Relaxed crystal structures

Ge (P63/mmc), relaxed in r2SCAN:
{"group": "P6_3/mmc", "cell": {"a": 3.996, "c": 6.603}, "sites": [["Ge", "4f", "1/3", "2/3", 0.063]]}

Ge (I41/amd), relaxed in HSE06:
{"group": "I4_1/amd", "origin": 1, "cell": {"a": 5.104, "c": 2.849}, "sites": [["Ge", "4a", 0, 0, 0]]}

Ge (P-6m2), relaxed in r2SCAN:
{"group": "P-6m2", "cell": {"a": 3.968, "c": 25.253}, "sites": [["Ge", "1a", 0, 0, 0], ["Ge", "2h", "1/3", "2/3", 0.0572], ["Ge", "2h", "1/3", "2/3", 0.1566], ["Ge", "2i", "2/3", "1/3", 0.1902], ["Ge", "2i", "2/3", "1/3", 0.2877], ["Ge", "2g", 0, 0, 0.3207], ["Ge", "2g", 0, 0, 0.4178], ["Ge", "2h", "1/3", "2/3", 0.4511]]}

Ge (P-6m2), relaxed in r2SCAN:
{"group": "P-6m2", "cell": {"a": 4.049, "c": 29.169}, "sites": [["Ge", "1a", 0, 0, 0], ["Ge", "1c", "1/3", "2/3", 0], ["Ge", "2g", 0, 0, 0.0931], ["Ge", "2i", "2/3", "1/3", 0.1208], ["Ge", "2i", "2/3", "1/3", 0.2055], ["Ge", "2h", "1/3", "2/3", 0.2332], ["Ge", "2h", "1/3", "2/3", 0.3176], ["Ge", "2g", 0, 0, 0.3453], ["Ge", "2g", 0, 0, 0.4296], ["Ge", "2i", "2/3", "1/3", 0.4574]]}

Ge (P-3m1), relaxed in r2SCAN:
{"group": "P-3m1", "cell": {"a": 3.997, "c": 33.204}, "sites": [["Ge", "2d", "2/3", "1/3", 0.038], ["Ge", "2d", "1/3", "2/3", 0.0659], ["Ge", "2d", "1/3", "2/3", 0.141], ["Ge", "2c", 0, 0, 0.1661], ["Ge", "2c", 0, 0, 0.2403], ["Ge", "2d", "2/3", "1/3", 0.2652], ["Ge", "2d", "2/3", "1/3", 0.3392], ["Ge", "2d", "1/3", "2/3", 0.3641], ["Ge", "2d", "1/3", "2/3", 0.4381], ["Ge", "2c", 0, 0, 0.463]]}

Ge (P3m1), relaxed in r2SCAN:
{"group": "P3m1", "cell": {"a": 3.992, "c": 29.772}, "sites": [["Ge", "1b", "1/3", "2/3", 0], ["Ge", "1a", 0, 0, 0.0329], ["Ge", "1a", 0, 0, 0.1165], ["Ge", "1c", "2/3", "1/3", 0.1448], ["Ge", "1c", "2/3", "1/3", 0.2275], ["Ge", "1b", "1/3", "2/3", 0.2553], ["Ge", "1b", "1/3", "2/3", 0.3379], ["Ge", "1a", 0, 0, 0.3657], ["Ge", "1a", 0, 0, 0.4482], ["Ge", "1c", "2/3", "1/3", 0.4761], ["Ge", "1c", "2/3", "1/3", 0.5593], ["Ge", "1a", 0, 0, 0.5873], ["Ge", "1a", 0, 0, 0.6697], ["Ge", "1b", "1/3", "2/3", 0.6975], ["Ge", "1b", "1/3", "2/3", 0.7802], ["Ge", "1c", "2/3", "1/3", 0.8083], ["Ge", "1c", "2/3", "1/3", 0.8913], ["Ge", "1a", 0, 0, 0.9216]]}

Ge (P-3m1), relaxed in r2SCAN:
{"group": "P-3m1", "cell": {"a": 3.99, "c": 26.332}, "sites": [["Ge", "2d", "2/3", "1/3", 0.0427], ["Ge", "2c", 0, 0, 0.0782], ["Ge", "2c", 0, 0, 0.1716], ["Ge", "2d", "1/3", "2/3", 0.2036], ["Ge", "2d", "1/3", "2/3", 0.297], ["Ge", "2d", "2/3", "1/3", 0.3285], ["Ge", "2d", "2/3", "1/3", 0.4219], ["Ge", "2c", 0, 0, 0.4533]]}

Ge (I4/mmm), relaxed in r2SCAN:
{"group": "I4/mmm", "cell": {"a": 6.947, "c": 4.01}, "sites": [["Ge", "8h", 0.1787, 0.1787, 0]]}

Ge (F-43m), relaxed in r2SCAN:
{"group": "F-43m", "cell": {"a": 11.246}, "sites": [["Ge", "4b", 0.5, 0.5, 0.5], ["Ge", "24g", 0.0003, 0.25, 0.25], ["Ge", "16e", 0.1201, 0.1201, 0.1201], ["Ge", "16e", 0.6252, 0.6252, 0.6252]]}

Ge (R-3), relaxed in r2SCAN:
{"group": "R-3", "cell": {"a": 9.89, "c": 5.913}, "sites": [["Ge", "6c", 0, 0, 0.2874], ["Ge", "18f", 0.2306, -0.0367, 0.2459]]}
